Relaxed structures from a DFT study of interstitial C at the Σ3 (111)[1-10] symmetric tilt grain boundary in CsCl-type NiAl

They can include metastable forms and reference structures, such as a clean host or a free molecule. Learned potentials proposed many of the starting structures, and made any amorphous part.

A periodic cell (Al64CNi64), relaxed in r2SCAN with the first 20 atoms held:
129
Lattice="8.0999 0 0 4.05 7.0148 0 0 0 27.1272" pbc="T T T"
Al 1.012 0.585 0
Al 5.062 0.585 0
Al 3.037 4.092 0
Al 7.087 4.092 0
Ni 5.062 2.923 1.181
Ni 9.112 2.923 1.181
Ni 7.087 6.43 1.181
Ni 11.137 6.43 1.181
Al 3.037 1.754 1.759
Al 7.087 1.754 1.759
Al 5.062 5.261 1.759
Al 9.112 5.261 1.759
Al 3.037 1.754 25.368
Al 7.087 1.754 25.368
Al 5.062 5.261 25.368
Al 9.112 5.261 25.368
Ni 5.062 2.923 25.946
Ni 9.112 2.923 25.946
Ni 7.087 6.43 25.946
Ni 11.137 6.43 25.946
Ni 1.014 0.585 2.578
Ni 5.061 0.585 2.578
Ni 3.038 4.092 2.575
Ni 7.088 4.093 2.579
Al 5.066 2.924 3.519
Al 9.115 2.924 3.518
Al 7.09 6.431 3.52
Al 11.14 6.433 3.515
Ni 3.041 1.753 4.285
Ni 7.092 1.756 4.279
Ni 5.065 5.263 4.276
Ni 9.118 5.263 4.277
Al 1.018 0.587 5.103
Al 5.066 0.587 5.103
Al 3.042 4.093 5.096
Al 7.092 4.097 5.105
Ni 5.063 2.925 5.965
Ni 9.123 2.925 5.965
Ni 7.093 6.442 5.972
Ni 11.143 6.432 5.953
Al 3.043 1.756 6.784
Al 7.093 1.76 6.752
Al 5.071 5.264 6.758
Al 9.115 5.264 6.758
Ni 1.014 0.586 7.573
Ni 5.072 0.586 7.573
Ni 3.042 4.094 7.553
Ni 7.093 4.101 7.58
Al 5.064 2.922 8.432
Al 9.122 2.923 8.432
Al 7.094 6.445 8.443
Al 11.143 6.424 8.416
Ni 7.094 1.729 9.208
Ni 5.071 5.266 9.231
Ni 9.117 5.267 9.231
Ni 3.043 1.767 9.313
Al 1.019 0.592 10.023
Al 5.07 0.592 10.023
Al 3.044 4.093 9.998
Al 7.095 4.094 10.016
Ni 11.146 6.408 10.926
Ni 5.078 2.932 10.95
Ni 9.115 2.931 10.95
Ni 7.097 6.469 10.991
Al 7.097 1.737 11.713
Al 5.112 5.272 11.734
Al 9.082 5.272 11.736
Al 3.046 1.752 11.849
Ni 3.048 4.257 12.339
Ni 0.987 0.55 12.371
Ni 5.106 0.551 12.371
Ni 7.097 4.063 12.367
Al 5.181 2.839 13.564
Al 9.012 2.835 13.564
C 3.046 2.88 13.564
Al 7.095 6.369 13.564
Al 11.147 6.501 13.564
Ni 0.987 0.55 14.756
Ni 5.106 0.551 14.756
Ni 7.097 4.063 14.76
Ni 3.048 4.257 14.788
Al 3.046 1.752 15.278
Al 7.097 1.736 15.414
Al 5.112 5.272 15.393
Al 9.082 5.272 15.391
Ni 7.097 6.469 16.137
Ni 5.078 2.932 16.177
Ni 9.115 2.931 16.177
Ni 11.146 6.408 16.201
Al 1.019 0.591 17.104
Al 5.07 0.592 17.104
Al 3.044 4.093 17.13
Al 7.095 4.094 17.111
Ni 3.043 1.767 17.814
Ni 7.094 1.729 17.919
Ni 5.071 5.266 17.896
Ni 9.117 5.267 17.896
Al 5.064 2.922 18.695
Al 9.122 2.923 18.695
Al 7.094 6.445 18.684
Al 11.143 6.424 18.711
Ni 7.093 4.101 19.547
Ni 1.014 0.586 19.554
Ni 5.072 0.586 19.554
Ni 3.043 4.094 19.574
Al 3.043 1.756 20.343
Al 7.093 1.76 20.375
Al 5.071 5.264 20.369
Al 9.115 5.264 20.369
Ni 5.063 2.925 21.162
Ni 9.123 2.925 21.162
Ni 7.093 6.442 21.155
Ni 11.143 6.432 21.174
Al 1.018 0.587 22.024
Al 5.066 0.587 22.024
Al 3.042 4.093 22.031
Al 7.092 4.097 22.022
Ni 3.041 1.753 22.842
Ni 7.092 1.756 22.848
Ni 5.065 5.263 22.851
Ni 9.118 5.263 22.85
Al 5.066 2.924 23.608
Al 9.115 2.924 23.608
Al 7.09 6.431 23.607
Al 11.14 6.433 23.612
Ni 1.014 0.585 24.549
Ni 5.061 0.585 24.549
Ni 7.088 4.093 24.548
Ni 3.038 4.092 24.552

A periodic cell (Al64CNi64), relaxed in r2SCAN with the first 20 atoms held:
129
Lattice="8.0999 0 0 4.05 7.0148 0 0 0 27.1272" pbc="T T T"
Al 1.012 0.585 0
Al 5.062 0.585 0
Al 3.037 4.092 0
Al 7.087 4.092 0
Ni 5.062 2.923 1.181
Ni 9.112 2.923 1.181
Ni 7.087 6.43 1.181
Ni 11.137 6.43 1.181
Al 3.037 1.754 1.759
Al 7.087 1.754 1.759
Al 5.062 5.261 1.759
Al 9.112 5.261 1.759
Al 3.037 1.754 25.368
Al 7.087 1.754 25.368
Al 5.062 5.261 25.368
Al 9.112 5.261 25.368
Ni 5.062 2.923 25.946
Ni 9.112 2.923 25.946
Ni 7.087 6.43 25.946
Ni 11.137 6.43 25.946
Ni 1.013 0.573 2.575
Ni 5.062 0.573 2.577
Ni 3.039 4.079 2.578
Ni 7.086 4.08 2.578
Al 5.066 2.888 3.52
Al 9.115 2.889 3.518
Al 7.089 6.395 3.518
Al 11.141 6.395 3.518
Ni 3.041 1.707 4.28
Ni 7.091 1.707 4.281
Ni 5.066 5.211 4.28
Ni 9.116 5.213 4.272
Al 1.017 0.526 5.096
Al 5.067 0.524 5.099
Al 3.042 4.034 5.105
Al 7.092 4.033 5.105
Ni 5.068 2.844 5.973
Ni 9.119 2.845 5.963
Ni 7.086 6.36 5.963
Ni 11.151 6.36 5.963
Al 9.118 5.178 6.749
Al 3.043 1.671 6.767
Al 7.094 1.672 6.767
Al 5.068 5.17 6.76
Ni 1.019 0.485 7.561
Ni 5.068 0.501 7.558
Ni 3.046 3.992 7.577
Ni 7.09 3.992 7.579
Al 9.119 2.809 8.43
Al 7.093 6.321 8.42
Al 11.144 6.322 8.42
Al 5.069 2.813 8.463
Ni 9.119 5.131 9.202
Ni 5.069 5.15 9.237
Ni 3.033 1.621 9.255
Ni 7.104 1.623 9.255
Al 1.019 0.46 10.013
Al 5.07 0.463 9.982
Al 3.049 3.959 10.025
Al 7.09 3.96 10.025
Ni 7.11 6.308 10.928
Ni 11.134 6.308 10.929
Ni 9.121 2.744 10.972
Ni 5.072 2.896 11.092
Al 9.124 4.984 11.672
Al 5.072 5.245 11.71
Al 3.08 1.623 11.794
Al 7.058 1.626 11.798
Ni 5.072 0.128 12.321
Ni 1.019 0.528 12.374
Ni 3.059 4.007 12.394
Ni 7.088 4.013 12.393
C 5.06 1.853 12.778
Al 6.993 6.375 13.547
Al 11.249 6.376 13.548
Al 9.121 2.952 13.583
Al 5.076 3.465 13.817
Ni 5.073 0.92 14.57
Ni 1.024 0.711 14.749
Ni 3.019 4.276 14.812
Ni 7.129 4.274 14.813
Al 9.123 5.503 15.255
Al 3.021 1.927 15.37
Al 7.125 1.926 15.371
Al 5.072 5.451 15.535
Ni 7.126 6.608 16.13
Ni 11.12 6.608 16.13
Ni 5.073 3.073 16.228
Ni 9.123 3.116 16.17
Al 5.071 0.733 17.034
Al 1.02 0.725 17.108
Al 3.048 4.241 17.139
Al 7.093 4.241 17.14
Ni 9.12 5.413 17.822
Ni 3.051 1.876 17.867
Ni 7.088 1.876 17.869
Ni 5.07 5.376 17.991
Al 5.069 3.026 18.72
Al 9.119 3.046 18.687
Al 7.104 6.554 18.684
Al 11.134 6.554 18.684
Ni 1.018 0.681 19.55
Ni 5.068 0.683 19.538
Ni 3.047 4.2 19.572
Ni 7.09 4.2 19.572
Al 9.119 5.358 20.344
Al 3.042 1.847 20.358
Al 7.095 1.847 20.358
Al 5.068 5.356 20.404
Ni 9.119 3.016 21.147
Ni 5.069 3.002 21.178
Ni 7.102 6.52 21.162
Ni 11.136 6.52 21.163
Al 1.017 0.655 22.022
Al 5.067 0.651 22.019
Al 3.039 4.159 22.031
Al 7.095 4.159 22.031
Ni 3.045 1.806 22.844
Ni 7.089 1.806 22.844
Ni 9.117 5.321 22.842
Ni 5.067 5.317 22.863
Al 5.065 2.961 23.613
Al 9.115 2.963 23.605
Al 7.092 6.471 23.608
Al 11.139 6.471 23.609
Ni 1.013 0.598 24.547
Ni 5.063 0.596 24.552
Ni 3.037 4.104 24.551
Ni 7.088 4.104 24.551

A periodic cell (Al64CNi64), relaxed in r2SCAN with the first 20 atoms held:
129
Lattice="8.0999 0 0 4.05 7.0148 0 0 0 27.1272" pbc="T T T"
Al 1.012 0.585 0
Al 5.062 0.585 0
Al 3.037 4.092 0
Al 7.087 4.092 0
Ni 5.062 2.923 1.181
Ni 9.112 2.923 1.181
Ni 7.087 6.43 1.181
Ni 11.137 6.43 1.181
Al 3.037 1.754 1.759
Al 7.087 1.754 1.759
Al 5.062 5.261 1.759
Al 9.112 5.261 1.759
Al 3.037 1.754 25.368
Al 7.087 1.754 25.368
Al 5.062 5.261 25.368
Al 9.112 5.261 25.368
Ni 5.062 2.923 25.946
Ni 9.112 2.923 25.946
Ni 7.087 6.43 25.946
Ni 11.137 6.43 25.946
Ni 1.016 0.583 2.58
Ni 5.066 0.584 2.572
Ni 3.036 4.094 2.583
Ni 7.091 4.09 2.572
Al 5.071 2.922 3.509
Al 9.123 2.918 3.52
Al 7.099 6.426 3.515
Al 11.149 6.429 3.519
Ni 3.052 1.751 4.276
Ni 7.099 1.752 4.263
Ni 5.075 5.257 4.277
Ni 9.135 5.252 4.272
Al 1.03 0.58 5.1
Al 5.08 0.578 5.09
Al 3.052 4.089 5.112
Al 7.107 4.088 5.09
Ni 5.074 2.923 5.938
Ni 9.133 2.911 5.971
Ni 7.119 6.418 5.955
Ni 11.163 6.429 5.971
Al 7.099 1.753 6.735
Al 3.054 1.741 6.754
Al 9.144 5.249 6.756
Al 5.087 5.263 6.754
Ni 0.998 0.601 7.579
Ni 5.086 0.564 7.55
Ni 3.073 4.077 7.604
Ni 7.121 4.092 7.551
Al 5.087 2.915 8.363
Al 9.144 2.915 8.439
Al 7.108 6.426 8.418
Al 11.167 6.417 8.438
Ni 3.046 1.737 9.224
Ni 7.1 1.754 9.203
Ni 9.186 5.226 9.238
Ni 5.088 5.274 9.222
Al 5.073 0.525 9.984
Al 1.006 0.597 10.025
Al 7.151 4.124 9.985
Al 3.105 4.062 10.111
Ni 5.31 2.787 10.743
Ni 9.124 2.951 10.974
Ni 11.128 6.423 10.974
Ni 7.043 6.466 10.963
Al 8.995 5.339 11.727
Al 7.168 1.72 11.775
Al 3.023 1.767 11.758
Al 5.053 5.283 11.758
C 4.201 3.431 12.03
Ni 1.032 0.583 12.396
Ni 5.08 0.622 12.358
Ni 7.072 4.075 12.359
Ni 2.72 4.288 12.577
Al 9.003 2.924 13.609
Al 7.061 6.456 13.574
Al 11.093 6.543 13.611
Al 5.171 2.873 13.725
Ni 0.987 0.613 14.769
Ni 5.03 0.624 14.761
Ni 7.048 4.12 14.762
Ni 3.037 4.106 14.854
Al 9.097 5.282 15.302
Al 3.005 1.769 15.383
Al 7.076 1.772 15.418
Al 5.044 5.301 15.383
Ni 5.03 2.954 16.211
Ni 9.088 2.957 16.18
Ni 7.082 6.447 16.163
Ni 11.106 6.452 16.18
Al 0.995 0.604 17.116
Al 5.044 0.604 17.113
Al 7.07 4.113 17.114
Al 3.017 4.113 17.158
Ni 3.024 1.768 17.893
Ni 7.063 1.776 17.908
Ni 5.051 5.279 17.894
Ni 9.097 5.279 17.858
Al 5.045 2.941 18.72
Al 9.098 2.94 18.704
Al 7.076 6.445 18.697
Al 11.122 6.447 18.704
Ni 1.004 0.597 19.559
Ni 5.051 0.598 19.561
Ni 3.022 4.108 19.585
Ni 7.077 4.106 19.562
Al 3.026 1.766 20.371
Al 7.078 1.767 20.375
Al 5.053 5.276 20.371
Al 9.1 5.276 20.36
Ni 5.052 2.937 21.179
Ni 9.103 2.939 21.168
Ni 7.08 6.443 21.165
Ni 11.125 6.441 21.169
Al 1.005 0.595 22.027
Al 5.054 0.595 22.029
Al 3.029 4.103 22.037
Al 7.08 4.104 22.029
Ni 7.082 1.763 22.849
Ni 9.104 5.272 22.848
Ni 3.031 1.763 22.853
Ni 5.056 5.271 22.853
Al 5.059 2.929 23.614
Al 9.107 2.93 23.611
Al 7.083 6.437 23.611
Al 11.132 6.438 23.611
Ni 1.01 0.587 24.55
Ni 5.06 0.586 24.554
Ni 3.035 4.094 24.553
Ni 7.086 4.094 24.553

A periodic cell (Al64CNi64), relaxed in r2SCAN with the first 20 atoms held:
129
Lattice="8.0999 0 0 4.05 7.0148 0 0 0 27.1272" pbc="T T T"
Al 1.012 0.585 0
Al 5.062 0.585 0
Al 3.037 4.092 0
Al 7.087 4.092 0
Ni 5.062 2.923 1.181
Ni 9.112 2.923 1.181
Ni 7.087 6.43 1.181
Ni 11.137 6.43 1.181
Al 3.037 1.754 1.759
Al 7.087 1.754 1.759
Al 5.062 5.261 1.759
Al 9.112 5.261 1.759
Al 3.037 1.754 25.368
Al 7.087 1.754 25.368
Al 5.062 5.261 25.368
Al 9.112 5.261 25.368
Ni 5.062 2.923 25.946
Ni 9.112 2.923 25.946
Ni 7.087 6.43 25.946
Ni 11.137 6.43 25.946
Ni 1.012 0.585 2.576
Ni 5.059 0.584 2.575
Ni 3.035 4.09 2.575
Ni 7.083 4.09 2.579
Al 5.058 2.921 3.517
Al 9.108 2.926 3.521
Al 7.087 6.426 3.521
Al 11.133 6.428 3.514
Ni 3.033 1.751 4.278
Ni 7.079 1.753 4.265
Ni 5.057 5.255 4.265
Ni 9.112 5.261 4.287
Al 1.008 0.583 5.085
Al 5.055 0.583 5.101
Al 3.033 4.087 5.101
Al 7.083 4.09 5.11
Ni 5.046 2.914 5.962
Ni 9.117 2.922 5.973
Ni 7.088 6.435 5.973
Ni 11.131 6.427 5.952
Al 7.073 1.756 6.738
Al 5.057 5.248 6.738
Al 3.024 1.746 6.777
Al 9.101 5.255 6.761
Ni 0.984 0.568 7.526
Ni 5.047 0.585 7.578
Ni 3.029 4.079 7.578
Ni 7.077 4.087 7.599
Al 5.036 2.908 8.449
Al 9.099 2.922 8.436
Al 7.079 6.42 8.436
Al 11.098 6.408 8.395
Ni 7.043 1.756 9.185
Ni 5.042 5.222 9.185
Ni 9.119 5.265 9.237
Ni 3.014 1.741 9.325
Al 0.857 0.495 9.899
Al 5.097 0.602 10.048
Al 3.069 4.114 10.048
Al 7.113 4.107 10.044
C 2.252 1.301 10.997
Ni 5.108 2.95 11.018
Ni 11.153 6.44 10.96
Ni 9.252 2.914 11.076
Ni 7.149 6.556 11.076
Al 7.147 1.799 11.739
Al 5.131 5.29 11.739
Al 9.168 5.293 11.784
Ni 1.087 0.628 12.355
Ni 5.233 0.588 12.407
Ni 7.178 4.144 12.375
Ni 3.125 4.238 12.407
Al 3.265 1.885 12.565
Al 9.078 3.019 13.643
Al 5.303 3.062 13.623
Al 7.153 6.353 13.643
Al 11.241 6.49 13.579
Ni 1.096 0.633 14.738
Ni 5.072 0.664 14.741
Ni 3.111 4.061 14.741
Ni 7.165 4.137 14.804
Al 3.082 1.78 15.442
Al 7.146 1.772 15.377
Al 5.107 5.303 15.377
Al 9.203 5.314 15.352
Ni 5.13 2.962 16.183
Ni 9.159 2.967 16.187
Ni 7.149 6.449 16.187
Ni 11.195 6.464 16.155
Al 1.056 0.61 17.103
Al 5.113 0.614 17.104
Al 3.088 4.121 17.104
Al 7.134 4.119 17.136
Ni 3.076 1.776 17.915
Ni 7.127 1.781 17.892
Ni 5.106 5.282 17.892
Ni 9.158 5.288 17.869
Al 5.1 2.945 18.705
Al 9.15 2.948 18.704
Al 7.128 6.451 18.704
Al 11.175 6.452 18.69
Ni 1.042 0.602 19.555
Ni 5.095 0.603 19.557
Ni 3.07 4.112 19.557
Ni 7.118 4.11 19.574
Al 3.067 1.771 20.375
Al 7.118 1.77 20.368
Al 5.091 5.28 20.368
Al 9.145 5.28 20.361
Ni 5.092 2.94 21.17
Ni 9.139 2.943 21.167
Ni 7.118 6.444 21.167
Ni 11.166 6.447 21.161
Al 1.036 0.598 22.026
Al 5.085 0.597 22.026
Al 3.06 4.106 22.026
Al 7.11 4.105 22.033
Ni 7.107 1.764 22.849
Ni 5.081 5.273 22.849
Ni 9.132 5.273 22.847
Ni 3.057 1.766 22.852
Al 5.076 2.931 23.611
Al 9.126 2.931 23.611
Al 7.101 6.438 23.611
Al 11.151 6.439 23.609
Ni 1.016 0.587 24.55
Ni 3.041 4.095 24.55
Ni 5.066 0.586 24.55
Ni 7.09 4.094 24.553

A periodic cell (Al64CNi64), relaxed in r2SCAN with the first 20 atoms held:
129
Lattice="8.0999 0 0 4.05 7.0148 0 0 0 27.1272" pbc="T T T"
Al 1.012 0.585 0
Al 5.062 0.585 0
Al 3.037 4.092 0
Al 7.087 4.092 0
Ni 5.062 2.923 1.181
Ni 9.112 2.923 1.181
Ni 7.087 6.43 1.181
Ni 11.137 6.43 1.181
Al 3.037 1.754 1.759
Al 7.087 1.754 1.759
Al 5.062 5.261 1.759
Al 9.112 5.261 1.759
Al 3.037 1.754 25.368
Al 7.087 1.754 25.368
Al 5.062 5.261 25.368
Al 9.112 5.261 25.368
Ni 5.062 2.923 25.946
Ni 9.112 2.923 25.946
Ni 7.087 6.43 25.946
Ni 11.137 6.43 25.946
Ni 1.012 0.589 2.578
Ni 5.062 0.589 2.577
Ni 3.037 4.099 2.577
Ni 7.087 4.094 2.569
Al 5.063 2.94 3.517
Al 9.117 2.94 3.516
Al 7.089 6.443 3.521
Al 11.14 6.435 3.52
Ni 7.091 1.762 4.236
Ni 3.04 1.786 4.267
Ni 5.067 5.281 4.291
Ni 9.114 5.281 4.291
Al 1.026 0.603 5.097
Al 5.056 0.604 5.097
Al 3.041 4.118 5.113
Al 7.091 4.103 5.088
Ni 5.054 2.957 5.961
Ni 9.13 2.956 5.961
Ni 7.092 6.411 5.977
Ni 11.142 6.458 5.979
Al 7.092 1.776 6.662
Al 3.041 1.773 6.753
Al 5.071 5.286 6.781
Al 9.111 5.286 6.779
Ni 1.038 0.608 7.562
Ni 5.045 0.608 7.561
Ni 3.04 4.145 7.61
Ni 7.092 4.083 7.563
Al 5.014 2.974 8.422
Al 9.166 2.97 8.424
Al 7.09 6.426 8.438
Al 11.14 6.432 8.421
Ni 7.087 1.988 9.013
Ni 3.042 1.761 9.247
Ni 9.097 5.248 9.285
Ni 5.085 5.25 9.293
Al 1.052 0.605 10.048
Al 5.034 0.601 10.044
C 7.092 0.576 10.109
Al 3.044 4.063 10.083
Al 7.096 4.122 10.066
Ni 5.051 2.942 11.014
Ni 9.149 2.943 11.019
Ni 7.097 6.419 10.997
Ni 11.153 6.23 11.265
Al 3.051 1.749 11.819
Al 7.102 1.727 11.84
Al 5.123 5.211 11.902
Al 9.078 5.212 11.895
Ni 1.066 0.559 12.419
Ni 5.035 0.558 12.416
Ni 7.1 4.009 12.412
Ni 3.05 4.058 12.464
Al 5.075 2.868 13.604
Al 9.124 2.869 13.605
Al 7.1 6.394 13.606
Al 11.149 6.385 13.686
Ni 1.017 0.533 14.783
Ni 5.085 0.535 14.782
Ni 3.051 4.029 14.801
Ni 7.101 4.066 14.775
Al 3.05 1.701 15.357
Al 7.101 1.725 15.355
Al 5.073 5.213 15.368
Al 9.128 5.214 15.368
Ni 5.073 2.879 16.183
Ni 9.127 2.879 16.183
Ni 7.1 6.386 16.177
Ni 11.15 6.396 16.199
Al 1.023 0.551 17.122
Al 5.073 0.55 17.121
Al 3.047 4.056 17.13
Al 7.097 4.058 17.116
Ni 3.046 1.718 17.879
Ni 7.096 1.728 17.881
Ni 5.069 5.231 17.887
Ni 9.123 5.232 17.888
Al 5.07 2.894 18.705
Al 9.122 2.894 18.705
Al 7.095 6.401 18.703
Al 11.146 6.404 18.71
Ni 1.021 0.56 19.565
Ni 5.068 0.56 19.565
Ni 3.044 4.068 19.569
Ni 7.094 4.065 19.559
Al 3.044 1.731 20.366
Al 7.094 1.732 20.366
Al 5.07 5.239 20.368
Al 9.119 5.238 20.368
Ni 5.069 2.902 21.169
Ni 9.12 2.902 21.169
Ni 7.094 6.409 21.169
Ni 11.144 6.41 21.171
Al 1.018 0.569 22.029
Al 5.067 0.569 22.029
Al 3.043 4.076 22.03
Al 7.093 4.075 22.027
Ni 7.092 1.74 22.848
Ni 5.068 5.248 22.849
Ni 9.117 5.248 22.849
Ni 3.043 1.742 22.851
Al 5.067 2.914 23.611
Al 9.115 2.913 23.611
Al 7.091 6.421 23.611
Al 11.141 6.421 23.612
Ni 1.013 0.582 24.552
Ni 5.063 0.582 24.552
Ni 3.038 4.089 24.552
Ni 7.088 4.089 24.551

A slab (Al64CNi64), relaxed in r2SCAN with the first 20 atoms held:
129
Lattice="8.0999 0 0 4.05 7.0148 0 0 0 38.69" pbc="T T F"
Al 3.035 1.76 18.097
Al 7.085 1.76 18.097
Al 5.06 5.267 18.097
Al 9.11 5.267 18.097
Ni 5.06 2.929 18.69
Ni 9.11 2.929 18.69
Ni 7.085 6.436 18.69
Ni 11.135 6.436 18.69
Al 1.01 0.59 19.867
Al 5.06 0.59 19.867
Al 3.035 4.098 19.867
Al 7.085 4.098 19.867
Ni 5.06 2.929 21.057
Ni 9.11 2.929 21.057
Ni 7.085 6.436 21.057
Ni 11.135 6.436 21.057
Al 3.035 1.76 21.625
Al 7.085 1.76 21.625
Al 5.06 5.267 21.625
Al 9.11 5.267 21.625
Al 5.058 2.924 6.523
Al 9.108 2.924 6.522
Al 7.083 6.431 6.523
Al 11.133 6.431 6.523
Ni 1.008 0.582 7.366
Ni 5.058 0.582 7.366
Ni 3.033 4.089 7.366
Ni 7.083 4.089 7.366
Al 3.034 1.752 8.04
Al 7.083 1.752 8.04
Al 5.059 5.259 8.04
Al 9.108 5.259 8.04
Ni 5.059 2.921 8.955
Ni 9.109 2.921 8.955
Ni 7.083 6.428 8.955
Ni 11.134 6.428 8.955
Al 1.009 0.584 9.781
Al 5.059 0.584 9.781
Al 3.034 4.091 9.781
Al 7.084 4.091 9.781
Ni 3.034 1.754 10.591
Ni 7.084 1.754 10.591
Ni 5.059 5.261 10.591
Ni 9.109 5.261 10.591
Al 5.059 2.923 11.422
Al 9.109 2.923 11.422
Al 7.084 6.43 11.422
Al 11.134 6.43 11.422
Ni 1.009 0.588 12.269
Ni 5.059 0.588 12.269
Ni 3.034 4.095 12.269
Ni 7.084 4.095 12.269
Al 3.034 1.756 13.083
Al 7.084 1.756 13.083
Al 5.059 5.263 13.083
Al 9.109 5.263 13.083
Ni 5.059 2.924 13.886
Ni 9.109 2.924 13.886
Ni 7.084 6.431 13.886
Ni 11.134 6.431 13.886
Al 1.009 0.587 14.75
Al 5.059 0.587 14.75
Al 3.034 4.095 14.75
Al 7.084 4.095 14.75
Ni 3.034 1.757 15.568
Ni 7.084 1.757 15.569
Ni 5.059 5.264 15.568
Ni 9.109 5.264 15.569
Al 5.059 2.926 16.341
Al 9.11 2.926 16.342
Al 7.085 6.434 16.341
Al 11.135 6.434 16.341
Ni 1.01 0.59 17.282
Ni 5.06 0.59 17.281
Ni 3.035 4.097 17.282
Ni 7.085 4.098 17.283
Ni 1.01 0.589 22.457
Ni 5.059 0.591 22.467
Ni 3.036 4.098 22.456
Ni 7.085 4.098 22.454
Al 5.058 2.931 23.402
Al 9.108 2.928 23.394
Al 7.081 6.434 23.401
Al 11.134 6.435 23.398
Ni 7.085 1.76 24.149
Ni 9.108 5.263 24.148
Ni 3.032 1.76 24.156
Ni 5.052 5.269 24.165
Al 1.008 0.59 24.992
Al 5.056 0.591 24.988
Al 3.034 4.098 24.992
Al 7.079 4.101 24.984
Ni 9.109 2.929 25.831
Ni 5.051 2.933 25.861
Ni 7.076 6.441 25.861
Ni 11.133 6.436 25.852
Al 7.084 1.762 26.636
Al 9.105 5.265 26.636
Al 3.034 1.759 26.657
Al 5.054 5.269 26.665
Ni 1.007 0.593 27.481
Ni 5.07 0.584 27.456
Ni 3.03 4.098 27.481
Ni 7.075 4.103 27.456
Al 5.053 2.928 28.34
Al 9.109 2.928 28.302
Al 7.081 6.442 28.34
Al 11.135 6.435 28.342
Ni 7.091 1.758 29.095
Ni 9.113 5.261 29.097
Ni 3.033 1.759 29.152
Ni 5.05 5.272 29.173
Al 0.997 0.589 29.945
Al 5.072 0.583 29.91
Al 3.028 4.108 29.945
Al 7.066 4.107 29.902
Ni 9.059 2.955 30.834
Ni 5.046 2.972 30.858
Ni 7.039 6.422 30.858
Ni 11.16 6.419 30.895
Al 3.215 1.654 31.65
Al 7.03 1.783 31.607
Al 9.06 5.297 31.609
Al 4.998 5.302 31.739
Ni 5.156 0.531 32.206
Ni 7.024 4.13 32.188
Ni 1.019 0.86 32.284
Ni 2.808 3.953 32.283
C 1.634 2.568 32.56

A slab (Al64CNi64), relaxed in r2SCAN with the first 20 atoms held:
129
Lattice="8.0999 0 0 4.05 7.0148 0 0 0 38.69" pbc="T T F"
Al 3.035 1.76 18.097
Al 7.085 1.76 18.097
Al 5.06 5.267 18.097
Al 9.11 5.267 18.097
Ni 5.06 2.929 18.69
Ni 9.11 2.929 18.69
Ni 7.085 6.436 18.69
Ni 11.135 6.436 18.69
Al 1.01 0.59 19.867
Al 5.06 0.59 19.867
Al 3.035 4.098 19.867
Al 7.085 4.098 19.867
Ni 5.06 2.929 21.057
Ni 9.11 2.929 21.057
Ni 7.085 6.436 21.057
Ni 11.135 6.436 21.057
Al 3.035 1.76 21.625
Al 7.085 1.76 21.625
Al 5.06 5.267 21.625
Al 9.11 5.267 21.625
C 3.033 2.946 6.167
Al 5.002 2.836 6.416
Al 9.165 2.835 6.416
Al 7.083 6.349 6.527
Al 11.133 6.521 6.551
Ni 7.083 4.008 7.305
Ni 1.005 0.527 7.399
Ni 5.061 0.527 7.399
Ni 3.033 4.285 7.423
Al 3.033 1.756 8.005
Al 7.083 1.72 8.062
Al 5.099 5.243 8.067
Al 9.067 5.243 8.067
Ni 5.088 2.901 8.914
Ni 9.078 2.901 8.913
Ni 7.083 6.444 8.961
Ni 11.133 6.402 9.011
Al 1.013 0.586 9.791
Al 5.054 0.585 9.791
Al 3.033 4.074 9.81
Al 7.083 4.081 9.766
Ni 7.084 1.72 10.601
Ni 3.034 1.765 10.559
Ni 5.066 5.257 10.588
Ni 9.102 5.257 10.588
Al 5.061 2.922 11.41
Al 9.106 2.922 11.41
Al 7.084 6.434 11.428
Al 11.134 6.415 11.447
Ni 1.002 0.594 12.266
Ni 5.065 0.594 12.266
Ni 3.034 4.085 12.28
Ni 7.084 4.097 12.252
Al 3.034 1.754 13.071
Al 7.084 1.761 13.09
Al 5.062 5.261 13.085
Al 9.105 5.261 13.085
Ni 5.056 2.923 13.886
Ni 9.111 2.923 13.886
Ni 7.084 6.438 13.889
Ni 11.133 6.43 13.89
Al 1.008 0.585 14.749
Al 5.06 0.585 14.749
Al 3.034 4.094 14.749
Al 7.084 4.096 14.742
Ni 3.034 1.751 15.562
Ni 7.084 1.757 15.569
Ni 5.058 5.26 15.576
Ni 9.11 5.26 15.576
Al 5.06 2.923 16.341
Al 9.109 2.923 16.341
Al 7.084 6.433 16.341
Al 11.134 6.436 16.342
Ni 1.01 0.59 17.283
Ni 5.06 0.59 17.283
Ni 3.035 4.097 17.275
Ni 7.085 4.096 17.278
Ni 1.01 0.59 22.461
Ni 5.06 0.59 22.461
Ni 3.035 4.097 22.462
Ni 7.085 4.098 22.461
Al 5.06 2.926 23.397
Al 9.11 2.926 23.397
Al 7.085 6.434 23.397
Al 11.135 6.434 23.398
Ni 3.035 1.756 24.157
Ni 7.085 1.756 24.157
Ni 5.06 5.264 24.157
Ni 9.11 5.264 24.157
Al 1.01 0.587 24.991
Al 5.06 0.587 24.991
Al 3.035 4.094 24.991
Al 7.085 4.094 24.991
Ni 5.06 2.925 25.846
Ni 9.11 2.925 25.846
Ni 7.085 6.433 25.846
Ni 11.135 6.433 25.846
Al 3.035 1.755 26.654
Al 7.085 1.755 26.654
Al 5.06 5.263 26.654
Al 9.11 5.263 26.654
Ni 1.01 0.586 27.468
Ni 5.06 0.586 27.468
Ni 3.035 4.093 27.468
Ni 7.085 4.093 27.468
Al 5.06 2.925 28.332
Al 9.11 2.925 28.332
Al 7.085 6.432 28.332
Al 11.135 6.432 28.332
Ni 3.035 1.755 29.138
Ni 7.085 1.755 29.138
Ni 5.06 5.262 29.137
Ni 9.11 5.262 29.137
Al 1.01 0.586 29.918
Al 5.06 0.586 29.918
Al 3.035 4.093 29.918
Al 7.085 4.093 29.918
Ni 5.06 2.923 30.859
Ni 9.11 2.923 30.859
Ni 7.085 6.43 30.859
Ni 11.135 6.431 30.859
Al 3.035 1.754 31.674
Al 7.085 1.754 31.674
Al 5.061 5.261 31.674
Al 9.111 5.261 31.674
Ni 1.01 0.585 32.185
Ni 5.06 0.585 32.185
Ni 3.036 4.092 32.185
Ni 7.086 4.092 32.185
